Relaxed point defects in LaVO4 (P21/c)

Each is one defect in a periodic cell, named by the atoms that it adds and removes. Nearby atoms may have rearranged, and its site needn't be the most stable one. Unless it was free, the lattice is the bulk crystal's, which may come from another functional.

O in place of one La atom (La11O49V12, charge -2, atomic moments summing to 0.8 μB), loosely relaxed in r2SCAN:
72
Lattice="-6.7238 7.2896 -0.0036 -1.8152 -7.2896 -6.8199 -4.9086 -7.2896 6.8163" pbc="T T T"
O -8.447 -1.288 -6.169
V -7.434 -2.436 -5.462
O -4.46 -7.404 -5.122
V -5.475 -6.097 -4.783
O -6.338 -1.864 -4.249
O -2.079 -5.761 -4.098
O -4.737 -4.688 -4.107
O -6.608 -6.558 -3.562
O -8.748 -0.94 -3.268
O -6.258 1.019 -3.129
O -2.339 -5.328 -2.861
O -4.081 -2.515 -2.665
O -9.055 -5.301 -2.576
O -4.131 -9.845 -2.548
V -9.856 -1.243 -2.05
V -3.116 -1.223 -2.063
La -6.497 -8.415 -1.908
La -6.563 -1.12 -1.922
O -4.287 -7.246 -1.76
O -6.762 -3.601 -1.837
O -6.653 3.588 -1.753
O -6.708 -10.86 -1.609
La -4.58 -4.782 -1.602
O -4.244 -0.033 -1.566
V -7.789 2.344 -1.521
La -4.402 2.44 -1.531
La -11.246 -4.829 -1.357
V -7.906 -4.828 -1.398
O -6.906 -6.1 -0.821
O -2.031 -1.68 -0.832
O -8.774 -1.582 -0.755
O -8.733 -8.862 -0.75
O -7.049 1.079 -0.665
O -2.25 -4.391 -0.458
O -8.99 -11.789 -0.088
O -8.932 -4.359 -0.142
O -4.505 -2.881 0.073
O -11.207 -2.962 0.235
O -4.509 4.343 0.159
O -6.308 -8.241 0.704
O -4.667 -5.651 0.72
O -6.514 -1.14 0.798
O -4.769 1.58 0.776
O -11.244 -5.772 0.862
V -5.564 -2.465 1.34
V -5.558 -9.623 1.418
La -9.071 -9.878 1.542
La -8.982 -2.507 1.533
La -2.201 -2.441 1.495
O -9.145 -0.014 1.647
O -6.745 -3.681 1.683
O -6.746 3.613 1.812
O -6.816 -10.658 1.856
O -9.117 -7.355 1.879
La -6.921 -6.14 1.901
La -6.935 1.132 1.934
V -3.583 -6.058 1.976
V -10.292 -6.103 2.195
O -9.32 2.541 2.471
O -9.233 -4.782 2.561
O -4.492 -2.131 2.626
O -11.142 -1.976 2.668
O -4.667 -6.464 3.22
O -6.976 -0.832 3.532
O -6.898 -8.015 3.564
O -7.088 -5.213 4.221
O -8.944 -2.582 4.244
V -8.027 -1.244 4.804
La -11.448 -1.1 4.943
O -9.207 -0.025 5.132
V -6.021 -4.847 5.521
O -4.977 -6.135 5.891

O in place of one La atom (La11O49V12, charge -4, atomic moments summing to 0.9 μB), loosely relaxed in r2SCAN:
72
Lattice="-6.7238 7.2896 -0.0036 -1.8152 -7.2896 -6.8199 -4.9086 -7.2896 6.8163" pbc="T T T"
V -7.339 -2.415 -5.454
La -4.132 -2.725 -5.278
V -5.384 -6.092 -4.904
O -8.364 -3.578 -4.705
O -6.285 -1.568 -4.383
O -3.914 -5.266 -4.23
O -5.637 -4.194 -4.216
O -6.419 -6.611 -3.613
O -8.808 -0.837 -3.299
O -6.01 0.949 -3.219
O -4.135 -2.495 -2.765
O -9.043 -5.348 -2.625
O -4.102 -9.803 -2.541
O -2.38 -5.012 -2.119
La -6.486 -8.448 -1.971
V -3.083 -1.328 -2.048
V -9.848 -1.182 -2.033
La -6.525 -1.073 -1.997
La -4.711 -4.816 -1.928
O -6.885 -3.514 -1.834
O -4.34 -7.271 -1.72
O -6.577 3.595 -1.683
O -6.711 -10.9 -1.64
La -4.45 2.373 -1.602
O -4.143 -0.094 -1.515
La -11.255 -4.88 -1.423
V -7.946 -4.807 -1.435
V -7.789 2.473 -1.123
O -6.903 -6.066 -0.878
O -2.014 -1.948 -0.874
O -8.696 -8.928 -0.805
O -8.747 -1.518 -0.758
O -6.934 1.018 -0.802
O -8.998 -4.353 -0.202
O -4.491 -2.937 -0.053
O -4.484 4.356 0.099
O -11.174 -2.98 0.165
O -8.361 2.79 0.457
O -6.206 -8.24 0.641
O -6.663 5.894 0.613
O -4.551 -5.592 0.696
O -4.762 1.559 0.679
O -11.183 -5.872 0.78
O -6.464 -1.161 0.751
V -5.498 -2.502 1.234
V -5.495 -9.641 1.362
O -2.763 -0.214 1.409
La -8.9 -2.5 1.485
O -6.705 -3.701 1.586
O -8.936 -7.388 1.721
La -2.072 -2.44 1.655
O -9.054 0.034 1.67
O -6.745 -10.682 1.776
La -6.816 -6.166 1.83
La -6.844 1.18 1.84
V -3.55 -6.047 1.995
V -10.149 -6.181 2.067
O -9.131 -4.826 2.416
O -4.463 -2.182 2.563
O -11.066 -2.046 2.62
O -9.509 2.549 2.807
O -4.705 -6.64 3.093
O -6.917 -0.811 3.512
O -6.868 -8.077 3.6
O -7.062 -5.232 4.134
O -8.856 -2.64 4.151
V -7.982 -1.288 4.752
La -11.427 -1.23 4.925
O -9.193 -0.102 5.095
V -6.023 -4.9 5.454
O -4.969 -6.198 5.775
O -7.179 -4.595 6.673

O in place of one V atom (La12O49V11, charge +1), loosely relaxed in r2SCAN:
72
Lattice="-6.7238 7.2896 -0.0036 -1.8152 -7.2896 -6.8199 -4.9086 -7.2896 6.8163" pbc="T T T"
O -8.398 -1.084 -6.039
V -7.435 -2.419 -5.513
O -4.245 -7.312 -5.113
La -1.967 -6.131 -4.909
V -5.373 -6.063 -4.755
O -4.348 -4.763 -4.284
O -6.314 -2.043 -4.276
O -6.423 -6.407 -3.455
O -6.48 0.773 -3.536
O -8.805 -0.789 -3.339
O -4.116 -2.564 -2.672
O -4.172 -9.777 -2.566
O -8.982 -5.231 -2.646
O -2.239 -5.234 -2.632
V -3.179 -1.264 -2.062
V -9.905 -1.166 -2.088
La -6.584 -1.164 -1.953
La -6.558 -8.411 -1.927
O -6.761 -10.88 -1.821
O -6.727 3.699 -1.808
O -4.329 -7.233 -1.696
O -6.723 -3.661 -1.709
O -4.355 -0.047 -1.704
La -11.259 -4.756 -1.483
La -4.475 -4.783 -1.537
La -4.533 2.387 -1.502
V -7.929 -4.857 -1.362
V -7.865 2.47 -1.385
O -8.824 -8.795 -0.859
O -8.815 -1.578 -0.843
O -2.114 -1.63 -0.766
O -6.873 1.171 -0.82
O -7.08 -6.211 -0.696
O -9.054 -11.622 -0.203
O -9.098 -4.311 -0.223
O -2.204 -4.424 -0.111
O -4.615 4.481 -0.008
O -4.488 -2.88 0.096
O -11.424 -2.706 0.409
O -6.601 -8.645 0.727
O -6.603 -1.189 0.75
O -11.416 -5.706 0.79
O -4.712 -5.691 0.773
O -4.683 1.597 0.814
O -5.752 -9.734 1.319
V -5.599 -2.47 1.315
O -6.672 -10.857 1.421
La -8.992 -9.76 1.44
La -8.876 -2.505 1.398
La -2.307 -2.516 1.534
O -9.108 0.024 1.527
O -9.11 -7.312 1.664
O -6.737 -3.722 1.673
O -6.782 3.651 1.699
La -6.919 1.19 1.838
La -6.878 -6.229 1.916
V -10.301 -6.098 2.026
V -3.592 -6.131 1.995
O -9.377 -4.771 2.568
O -4.544 -1.997 2.577
O -9.46 2.494 2.661
O -4.659 -6.773 3.174
O -6.998 -0.636 3.515
O -6.948 -8.128 3.56
O -9.648 -1.938 3.67
O -8.562 -2.838 4.126
O -7.139 -5.336 4.197
V -8.09 -1.107 4.708
La -11.558 -1.042 5.083
O -9.208 0.099 5.231
V -6.101 -4.792 5.437
O -5.114 -6.069 6.062

O in place of one V atom (La12O49V11, charge +3, atomic moments summing to 1.7 μB), loosely relaxed in r2SCAN:
72
Lattice="-6.7238 7.2896 -0.0036 -1.8152 -7.2896 -6.8199 -4.9086 -7.2896 6.8163" pbc="T T T"
O -8.447 -1.124 -6.054
V -7.47 -2.446 -5.516
O -4.259 -7.334 -5.092
La -1.989 -6.222 -4.916
V -5.376 -6.071 -4.744
O -4.349 -4.777 -4.265
O -6.369 -2.056 -4.261
O -6.473 0.774 -3.593
O -6.438 -6.402 -3.447
O -8.786 -0.805 -3.348
O -2.213 -5.211 -2.68
O -4.153 -2.543 -2.684
O -4.169 -9.765 -2.552
O -8.99 -5.282 -2.645
V -3.196 -1.255 -2.075
V -9.888 -1.155 -2.096
La -6.495 -8.356 -1.968
La -6.57 -1.161 -1.952
O -6.708 3.711 -1.816
O -6.718 -10.821 -1.673
O -4.304 -7.215 -1.712
O -6.732 -3.676 -1.704
O -4.353 -0.033 -1.713
La -11.22 -4.741 -1.578
La -4.461 -4.771 -1.531
La -4.559 2.362 -1.468
V -7.93 -4.873 -1.366
V -7.857 2.477 -1.416
O -8.806 -8.795 -0.789
O -8.803 -1.559 -0.845
O -2.141 -1.642 -0.783
O -6.874 1.171 -0.847
O -7.099 -6.225 -0.672
O -9.113 -4.286 -0.255
O -9.035 -11.615 -0.138
O -2.218 -4.437 -0.15
O -4.598 4.467 0.027
O -4.494 -2.875 0.096
O -4.714 -9.935 0.328
O -6.589 -8.625 0.744
O -11.396 -5.714 0.712
O -4.722 -5.706 0.799
O -6.599 -1.185 0.77
O -4.678 1.592 0.82
O -5.809 -9.742 1.144
O -6.634 -10.845 1.327
La -8.83 -2.493 1.348
V -5.587 -2.467 1.324
La -9.121 -9.784 1.53
La -2.321 -2.533 1.511
O -9.114 -7.309 1.64
O -9.116 -0.009 1.558
O -6.75 -3.705 1.674
O -6.807 3.622 1.682
La -6.917 1.186 1.811
La -6.888 -6.166 1.954
V -10.29 -6.079 1.987
V -3.592 -6.146 2.007
O -9.368 -4.751 2.547
O -4.541 -2.034 2.605
O -9.442 2.483 2.65
O -4.642 -6.751 3.22
O -6.959 -8.124 3.541
O -6.957 -0.648 3.558
O -9.563 -1.936 3.731
O -7.117 -5.256 4.225
O -8.557 -2.837 4.199
V -8.026 -1.109 4.751
La -11.627 -1.063 5.085
O -9.224 0.049 5.258
V -6.093 -4.767 5.497
O -5.148 -6.082 6.077

O in place of one V atom (La12O49V11, charge -1), loosely relaxed in r2SCAN:
72
Lattice="-6.7238 7.2896 -0.0036 -1.8152 -7.2896 -6.8199 -4.9086 -7.2896 6.8163" pbc="T T T"
O -8.358 -1.144 -6.006
V -7.393 -2.448 -5.45
O -4.22 -7.291 -5.126
La -1.939 -6.129 -4.948
V -5.398 -6.086 -4.745
O -4.489 -4.755 -4.165
O -6.308 -2.053 -4.183
O -6.474 -6.512 -3.489
O -6.455 0.75 -3.531
O -8.753 -0.792 -3.262
O -8.99 -5.292 -2.585
O -2.225 -5.225 -2.636
O -4.055 -2.537 -2.64
O -4.094 -9.801 -2.539
V -3.121 -1.217 -2.054
V -9.859 -1.175 -2.029
La -6.498 -8.47 -1.917
La -6.546 -1.162 -1.874
O -6.731 -10.931 -1.81
O -4.306 -7.228 -1.704
O -6.728 -3.671 -1.701
O -4.308 -0.021 -1.657
O -6.677 3.621 -1.708
La -11.261 -4.827 -1.515
La -4.463 -4.766 -1.522
La -4.456 2.475 -1.489
V -7.867 2.426 -1.358
V -7.933 -4.86 -1.309
O -8.692 -8.854 -0.777
O -2.032 -1.635 -0.81
O -6.938 1.099 -0.783
O -7.05 -6.198 -0.668
O -8.804 -1.555 -0.748
O -9.082 -4.311 -0.172
O -2.239 -4.416 -0.125
O -4.798 -9.876 0.097
O -4.517 -2.883 0.105
O -4.49 4.416 0.135
O -6.53 -8.63 0.756
O -11.345 -5.684 0.789
O -4.695 -5.688 0.782
O -6.503 -1.119 0.769
O -4.697 1.583 0.829
O -5.684 -9.668 1.132
O -6.944 -11.149 1.268
V -5.589 -2.444 1.361
La -8.926 -9.851 1.493
La -2.233 -2.482 1.493
La -9.125 -2.456 1.611
O -9.093 -7.327 1.672
O -6.743 -3.666 1.746
O -9.081 0.094 1.659
O -6.752 3.615 1.74
La -6.891 1.135 1.916
La -6.867 -6.142 1.954
V -3.565 -6.019 2.035
V -10.263 -6.114 2.052
O -9.299 -4.825 2.637
O -4.456 -2.021 2.587
O -9.373 2.6 2.62
O -10.913 -1.877 2.737
O -4.634 -6.408 3.301
O -6.95 -8.056 3.522
O -6.923 -0.806 3.519
O -7.124 -5.313 4.227
O -8.843 -2.61 4.272
La -11.408 -1.196 4.776
V -7.987 -1.225 4.786
O -9.184 -0.01 5.109
V -6.06 -4.851 5.482
O -5.084 -6.151 6.033
O -7.257 -4.458 6.649

O in place of one V atom (La12O49V11, charge -3), loosely relaxed in r2SCAN:
72
Lattice="-6.7238 7.2896 -0.0036 -1.8152 -7.2896 -6.8199 -4.9086 -7.2896 6.8163" pbc="T T T"
O -8.358 -1.15 -5.978
V -7.423 -2.476 -5.433
O -4.238 -7.366 -5.118
La -2.009 -6.219 -4.862
V -5.391 -6.143 -4.703
O -4.416 -4.829 -4.156
O -6.324 -2.099 -4.171
O -6.507 0.764 -3.617
O -6.455 -6.578 -3.456
O -8.724 -0.763 -3.124
O -10.474 -2.676 -2.996
O -8.832 -5.322 -2.59
O -2.226 -5.268 -2.599
O -4.105 -2.525 -2.553
V -3.157 -1.19 -2.032
V -9.893 -1.378 -1.924
La -6.572 -1.125 -1.907
O -6.738 3.758 -1.852
O -4.266 -7.303 -1.822
O -6.703 -10.96 -1.694
La -6.46 -8.531 -1.682
La -11.131 -4.642 -1.683
O -6.632 -3.731 -1.664
O -4.312 0.043 -1.681
La -4.413 -4.866 -1.461
La -4.49 2.552 -1.494
V -7.828 2.496 -1.41
V -7.825 -4.921 -1.28
O -6.793 1.24 -0.851
O -8.85 -8.786 -0.772
O -8.56 -1.625 -0.773
O -2.077 -1.578 -0.778
O -6.909 -6.246 -0.621
O -10.975 -2.356 -0.618
O -8.976 -11.613 -0.214
O -2.194 -4.417 -0.157
O -8.995 -4.432 -0.146
O -4.517 4.407 0.149
O -4.471 -3.077 0.255
O -11.44 -5.589 0.731
O -6.248 -1.066 0.709
O -6.745 -8.925 0.793
O -4.629 1.608 0.849
O -4.613 -5.947 0.871
O -5.971 -10.062 1.319
La -9.508 -2.371 1.319
V -5.587 -2.481 1.419
O -8.906 -0.02 1.445
La -8.983 -9.775 1.509
La -2.301 -2.598 1.504
O -9.115 -7.192 1.675
O -6.808 -3.657 1.718
O -6.759 3.567 1.683
O -6.945 -10.988 1.886
La -6.919 1.085 1.894
La -6.833 -6.117 2.005
V -10.336 -5.994 1.985
V -3.608 -6.444 2.168
O -9.535 -4.631 2.636
O -10.869 -0.944 2.57
O -9.263 2.197 2.645
O -4.492 -2.138 2.706
O -6.974 -8.04 3.542
O -4.8 -6.082 3.533
O -6.941 -0.839 3.495
O -7.281 -5.243 4.223
O -9.073 -2.472 4.265
V -8.069 -1.164 4.724
La -11.466 -0.986 4.805
O -9.21 0.114 5.023
V -6.074 -4.896 5.429
O -5.316 -6.238 6.182

O in place of one V atom (La12O49V11, charge -5), loosely relaxed in r2SCAN:
72
Lattice="-6.7238 7.2896 -0.0036 -1.8152 -7.2896 -6.8199 -4.9086 -7.2896 6.8163" pbc="T T T"
O -8.541 -1.229 -5.817
V -7.462 -2.494 -5.408
O -4.267 -7.313 -5.142
La -1.946 -6.286 -4.896
V -5.495 -6.154 -4.723
O -6.323 -2.103 -4.193
O -4.681 -4.813 -4.01
O -6.568 -6.75 -3.581
O -6.427 0.786 -3.537
O -8.645 -0.756 -3.019
O -10.462 -2.602 -2.92
O -2.236 -5.159 -2.685
O -3.996 -2.54 -2.677
O -8.847 -5.273 -2.648
V -3.092 -1.226 -2.024
La -6.512 -1.138 -1.881
O -6.654 -3.592 -1.759
V -9.795 -1.364 -1.833
O -6.704 3.61 -1.746
O -6.6 -11.073 -1.634
O -4.129 -7.282 -1.637
La -11.06 -4.631 -1.573
O -4.272 -0.023 -1.611
La -4.46 -4.791 -1.502
La -4.413 2.484 -1.504
V -7.773 -4.854 -1.385
V -7.878 2.422 -1.392
La -6.254 -8.607 -1.263
O -8.705 -8.763 -0.86
O -6.683 -6.073 -0.941
O -2.01 -1.719 -0.808
O -6.956 1.098 -0.819
O -8.493 -1.648 -0.685
O -10.908 -2.462 -0.507
O -8.891 -4.531 -0.128
O -2.238 -4.46 -0.137
O -4.482 -2.881 0.116
O -4.684 4.546 0.055
O -6.23 -0.964 0.73
O -11.322 -5.639 0.762
O -7.315 -11.668 0.895
O -6.419 -7.849 0.904
O -4.727 -5.509 0.873
O -4.766 1.618 0.851
O -6.717 -9.277 0.985
La -8.936 -9.952 1.443
V -5.551 -2.402 1.38
La -9.385 -2.475 1.49
La -2.265 -2.517 1.52
O -9.208 0.052 1.486
O -9.151 -7.34 1.701
O -6.807 -3.54 1.686
O -6.761 3.515 1.714
La -6.949 1.069 1.858
V -10.254 -6.087 2.027
V -3.609 -6.055 2.039
La -6.9 -5.95 2.189
O -9.293 2.474 2.621
O -9.256 -4.826 2.669
O -4.453 -2.174 2.662
O -11.021 -1.925 2.73
O -4.645 -6.421 3.332
O -7.179 -0.864 3.271
O -6.933 -7.957 3.612
O -8.958 -2.572 4.326
O -7.039 -5.214 4.444
La -11.369 -1.226 4.727
V -8.022 -1.197 4.697
O -9.175 0.052 5.046
V -5.993 -4.838 5.889
O -5.293 -6.38 6.144
O -7.579 -4.287 6.62

O in place of one V atom (La12O49V11, charge +2, atomic moments summing to 0.9 μB), loosely relaxed in r2SCAN:
72
Lattice="-6.7238 7.2896 -0.0036 -1.8152 -7.2896 -6.8199 -4.9086 -7.2896 6.8163" pbc="T T T"
O -8.416 -1.098 -6.043
V -7.444 -2.428 -5.515
O -4.249 -7.323 -5.109
La -1.977 -6.157 -4.916
V -5.372 -6.07 -4.75
O -4.344 -4.775 -4.273
O -6.33 -2.051 -4.272
O -6.478 0.775 -3.562
O -6.427 -6.411 -3.454
O -8.796 -0.789 -3.348
O -8.989 -5.253 -2.652
O -4.13 -2.553 -2.678
O -4.175 -9.762 -2.566
O -2.227 -5.227 -2.65
V -3.19 -1.259 -2.061
V -9.895 -1.155 -2.098
La -6.581 -1.165 -1.956
La -6.523 -8.397 -1.941
O -6.757 -10.861 -1.782
O -6.721 3.707 -1.811
O -4.316 -7.222 -1.702
O -6.728 -3.67 -1.717
O -4.36 -0.042 -1.7
La -4.467 -4.778 -1.537
La -11.253 -4.723 -1.524
La -4.543 2.372 -1.477
V -7.931 -4.865 -1.371
V -7.862 2.475 -1.397
O -8.813 -8.803 -0.825
O -8.809 -1.569 -0.849
O -2.126 -1.635 -0.769
O -6.867 1.176 -0.834
O -7.094 -6.22 -0.692
O -9.048 -11.622 -0.175
O -9.106 -4.302 -0.243
O -2.211 -4.431 -0.127
O -4.609 4.482 -0.001
O -4.496 -2.878 0.089
O -4.712 -9.981 0.379
O -6.606 -8.639 0.727
O -11.405 -5.703 0.752
O -4.712 -5.703 0.785
O -6.611 -1.191 0.762
O -4.682 1.594 0.82
O -5.771 -9.733 1.269
V -5.601 -2.475 1.314
O -6.663 -10.851 1.409
La -8.865 -2.501 1.358
La -9.029 -9.775 1.483
La -2.317 -2.531 1.529
O -9.109 0.003 1.549
O -9.114 -7.307 1.651
O -6.75 -3.72 1.668
O -6.787 3.639 1.687
La -6.918 1.186 1.819
La -6.877 -6.207 1.926
V -10.299 -6.086 2.008
V -3.591 -6.141 2.006
O -9.379 -4.756 2.559
O -4.549 -2.015 2.583
O -9.457 2.489 2.661
O -4.647 -6.769 3.201
O -6.972 -0.632 3.543
O -6.959 -8.118 3.561
O -9.583 -1.941 3.707
O -7.14 -5.309 4.207
O -8.537 -2.842 4.175
V -8.057 -1.094 4.73
La -11.594 -1.053 5.095
O -9.21 0.09 5.24
V -6.104 -4.785 5.457
O -5.127 -6.074 6.063

O in place of one V atom (La12O49V11, charge +4, atomic moments summing to 2.6 μB), loosely relaxed in r2SCAN:
72
Lattice="-6.7238 7.2896 -0.0036 -1.8152 -7.2896 -6.8199 -4.9086 -7.2896 6.8163" pbc="T T T"
O -8.466 -1.136 -6.029
V -7.474 -2.453 -5.509
O -4.256 -7.348 -5.081
La -2.006 -6.237 -4.922
V -5.374 -6.085 -4.748
O -4.346 -4.793 -4.253
O -6.381 -2.075 -4.247
O -6.479 0.759 -3.626
O -6.449 -6.418 -3.465
O -8.784 -0.775 -3.292
O -8.985 -5.267 -2.665
O -2.193 -5.192 -2.7
O -4.151 -2.519 -2.698
O -4.17 -9.728 -2.54
V -3.189 -1.232 -2.083
V -9.895 -1.125 -2.054
La -6.523 -8.354 -1.964
La -6.567 -1.142 -1.939
O -6.699 3.723 -1.815
O -6.721 -10.803 -1.651
O -4.317 -7.185 -1.666
O -6.731 -3.663 -1.713
O -4.348 -0.009 -1.738
La -11.231 -4.705 -1.597
La -4.434 -4.725 -1.58
La -4.54 2.387 -1.465
V -7.93 -4.859 -1.377
V -7.846 2.483 -1.425
O -6.857 1.177 -0.858
O -8.831 -8.766 -0.752
O -2.147 -1.631 -0.785
O -8.827 -1.527 -0.779
O -7.119 -6.214 -0.67
O -9.119 -4.261 -0.277
O -2.215 -4.437 -0.164
O -9.048 -11.619 -0.143
O -4.601 4.485 0.023
O -4.486 -2.878 0.093
O -4.693 -9.952 0.371
O -11.365 -5.785 0.642
O -6.586 -8.657 0.75
O -4.711 -5.722 0.749
O -6.594 -1.196 0.79
O -4.666 1.587 0.815
O -5.809 -9.765 1.153
O -6.615 -10.873 1.339
V -5.582 -2.481 1.324
La -8.822 -2.546 1.403
La -9.126 -9.82 1.534
La -2.308 -2.534 1.498
O -9.123 -0.049 1.531
O -9.105 -7.34 1.638
O -6.731 -3.738 1.665
O -6.802 3.603 1.677
La -6.878 1.17 1.804
La -6.896 -6.185 1.954
V -3.591 -6.162 1.981
V -10.283 -6.119 1.967
O -9.357 -4.796 2.526
O -4.542 -2.05 2.609
O -9.446 2.461 2.628
O -4.622 -6.754 3.197
O -6.944 -8.113 3.541
O -6.998 -0.63 3.601
O -9.601 -1.894 3.725
O -8.569 -2.804 4.141
O -7.109 -5.23 4.208
V -8.056 -1.11 4.792
La -11.63 -1.06 5.107
O -9.247 0.088 5.323
V -6.095 -4.76 5.494
O -5.154 -6.075 6.072

O in place of one V atom (La12O49V11, charge -2, atomic moments summing to 0.9 μB), loosely relaxed in r2SCAN:
72
Lattice="-6.7238 7.2896 -0.0036 -1.8152 -7.2896 -6.8199 -4.9086 -7.2896 6.8163" pbc="T T T"
O -8.388 -1.172 -6.008
V -7.46 -2.494 -5.451
O -4.253 -7.371 -5.132
La -2.011 -6.322 -4.841
V -5.383 -6.125 -4.728
O -4.391 -4.821 -4.186
O -6.364 -2.119 -4.183
O -6.515 0.72 -3.641
O -6.439 -6.552 -3.465
O -8.743 -0.803 -3.135
O -10.565 -2.664 -2.983
O -8.835 -5.315 -2.586
O -2.21 -5.239 -2.649
O -4.11 -2.521 -2.609
V -3.159 -1.19 -2.067
V -9.908 -1.414 -1.898
La -6.578 -1.139 -1.911
O -6.729 3.766 -1.861
La -6.48 -8.501 -1.813
O -4.27 -7.326 -1.813
La -11.11 -4.656 -1.667
O -6.615 -3.752 -1.655
O -4.311 0.04 -1.705
O -6.675 -10.938 -1.637
La -4.414 -4.885 -1.461
La -4.489 2.543 -1.496
V -7.829 2.505 -1.43
V -7.81 -4.946 -1.277
O -6.799 1.248 -0.879
O -8.795 -8.818 -0.763
O -8.54 -1.653 -0.788
O -2.093 -1.591 -0.807
O -6.901 -6.286 -0.638
O -10.935 -2.401 -0.559
O -2.214 -4.418 -0.188
O -8.915 -11.592 -0.121
O -8.958 -4.475 -0.112
O -4.51 -3.078 0.245
O -4.518 4.41 0.15
O -6.272 -1.043 0.702
O -11.455 -5.552 0.755
O -4.634 1.624 0.837
O -6.688 -8.909 0.865
O -4.655 -5.948 0.874
La -9.377 -2.383 1.339
O -5.971 -9.964 1.376
V -5.621 -2.458 1.4
O -8.914 -0.004 1.39
La -9.119 -9.758 1.524
La -2.34 -2.62 1.492
O -9.13 -7.218 1.648
O -6.879 -3.592 1.732
O -6.794 3.558 1.661
La -6.953 1.097 1.894
O -6.806 -10.87 1.958
V -10.339 -6.008 1.98
La -6.859 -6.034 2.036
V -3.626 -6.458 2.148
O -10.839 -0.976 2.563
O -9.283 2.185 2.631
O -9.502 -4.679 2.66
O -4.522 -2.119 2.685
O -6.976 -8.026 3.507
O -4.799 -6.098 3.525
O -6.937 -0.824 3.511
O -7.255 -5.203 4.274
O -9.031 -2.49 4.262
V -8.048 -1.178 4.753
La -11.464 -0.969 4.794
O -9.193 0.087 5.073
V -6.052 -4.867 5.484
O -5.281 -6.22 6.202

O in place of one V atom (La12O49V11, charge -4, atomic moments summing to 0.9 μB), loosely relaxed in r2SCAN:
72
Lattice="-6.7238 7.2896 -0.0036 -1.8152 -7.2896 -6.8199 -4.9086 -7.2896 6.8163" pbc="T T T"
O -8.493 -1.194 -5.826
V -7.456 -2.493 -5.429
O -4.253 -7.301 -5.179
La -1.933 -6.235 -4.902
V -5.463 -6.14 -4.737
O -6.338 -2.173 -4.171
O -4.619 -4.809 -4.03
O -6.405 0.7 -3.582
O -6.486 -6.73 -3.539
O -8.659 -0.741 -3.02
O -10.552 -2.541 -2.949
O -2.202 -5.124 -2.693
O -4.013 -2.534 -2.67
O -8.858 -5.216 -2.641
V -3.095 -1.214 -2.048
La -6.531 -1.163 -1.865
V -9.817 -1.352 -1.849
O -6.617 -11.048 -1.683
O -4.164 -7.272 -1.659
O -6.636 -3.647 -1.671
O -6.683 3.62 -1.681
La -6.301 -8.615 -1.603
La -11.087 -4.624 -1.559
O -4.272 -0.023 -1.61
La -4.454 -4.8 -1.483
La -4.424 2.479 -1.497
V -7.872 2.432 -1.371
V -7.805 -4.881 -1.333
O -6.815 -6.18 -0.874
O -8.683 -8.899 -0.815
O -1.995 -1.706 -0.843
O -6.963 1.09 -0.831
O -8.533 -1.66 -0.687
O -10.967 -2.466 -0.537
O -8.934 -4.538 -0.098
O -2.27 -4.477 -0.136
O -4.614 4.558 0.069
O -4.492 -2.876 0.156
O -6.092 -7.9 0.842
O -11.326 -5.624 0.777
O -6.267 -0.956 0.76
O -7.274 -11.557 0.87
O -6.683 -9.1 0.866
O -4.745 -5.542 0.884
O -4.794 1.615 0.884
V -5.579 -2.386 1.401
La -9.003 -9.996 1.465
La -9.495 -2.517 1.46
La -2.268 -2.511 1.484
O -9.081 -7.336 1.635
O -9.204 0.012 1.576
O -6.781 3.528 1.649
O -6.837 -3.521 1.708
La -6.952 1.076 1.906
V -10.232 -6.124 2.003
V -3.603 -6.056 2.052
La -6.904 -5.892 2.224
O -9.297 2.483 2.612
O -9.27 -4.853 2.68
O -4.481 -2.143 2.691
O -11.144 -1.993 2.723
O -4.633 -6.415 3.353
O -7.02 -0.818 3.43
O -6.953 -7.949 3.563
O -8.953 -2.556 4.258
O -7.043 -5.155 4.437
La -11.357 -1.229 4.72
V -7.993 -1.228 4.75
O -9.129 0.032 5.097
V -5.994 -4.811 5.894
O -5.284 -6.337 6.14
O -7.595 -4.419 6.695

O in place of one V atom (La12O49V11, charge -6, atomic moments summing to 0.9 μB), loosely relaxed in r2SCAN:
72
Lattice="-6.7238 7.2896 -0.0036 -1.8152 -7.2896 -6.8199 -4.9086 -7.2896 6.8163" pbc="T T T"
O -8.531 -1.218 -5.827
V -7.451 -2.477 -5.417
O -4.278 -7.324 -5.155
La -1.961 -6.281 -4.857
V -5.498 -6.162 -4.725
O -6.32 -2.09 -4.193
O -4.687 -4.814 -4.026
O -6.578 -6.76 -3.59
O -6.411 0.799 -3.537
O -10.443 -2.629 -2.95
O -8.631 -0.69 -3.025
O -8.838 -5.274 -2.663
O -2.253 -5.105 -2.695
O -4.003 -2.539 -2.682
V -3.098 -1.233 -2.027
La -6.56 -1.117 -1.865
O -6.647 -3.602 -1.759
V -9.804 -1.382 -1.848
O -6.642 3.624 -1.738
O -6.604 -11.074 -1.646
O -4.159 -7.259 -1.636
La -11.054 -4.618 -1.569
O -4.265 -0.026 -1.606
La -4.425 -4.827 -1.495
La -4.442 2.481 -1.507
V -7.771 -4.856 -1.392
V -7.864 2.441 -1.386
La -6.233 -8.599 -1.261
O -8.699 -8.764 -0.867
O -6.707 -6.088 -0.94
O -2.01 -1.733 -0.816
O -6.914 1.105 -0.8
O -8.491 -1.656 -0.672
O -10.945 -2.502 -0.489
O -8.89 -4.549 -0.129
O -2.267 -4.494 -0.11
O -4.483 -2.888 0.133
O -4.658 4.573 0.057
O -11.332 -5.642 0.765
O -6.214 -0.961 0.753
O -4.759 1.624 0.848
O -7.324 -11.658 0.894
O -6.391 -7.842 0.922
O -4.746 -5.508 0.895
O -6.718 -9.26 1.014
La -8.933 -9.958 1.449
V -5.554 -2.408 1.393
La -9.406 -2.484 1.454
La -2.264 -2.549 1.507
O -9.219 0.045 1.487
O -9.144 -7.335 1.699
O -6.827 -3.533 1.687
O -6.743 3.521 1.696
La -6.957 1.078 1.827
V -10.251 -6.083 2.02
V -3.614 -6.061 2.041
La -6.903 -5.948 2.188
O -9.296 2.458 2.627
O -9.262 -4.816 2.653
O -4.458 -2.195 2.682
O -11.023 -1.915 2.731
O -4.64 -6.426 3.341
O -7.168 -0.848 3.274
O -6.931 -7.963 3.615
O -8.929 -2.58 4.304
O -7.05 -5.214 4.432
La -11.364 -1.247 4.737
V -8.016 -1.195 4.691
O -9.173 0.05 5.046
V -6.001 -4.837 5.887
O -5.302 -6.382 6.144
O -7.593 -4.293 6.616
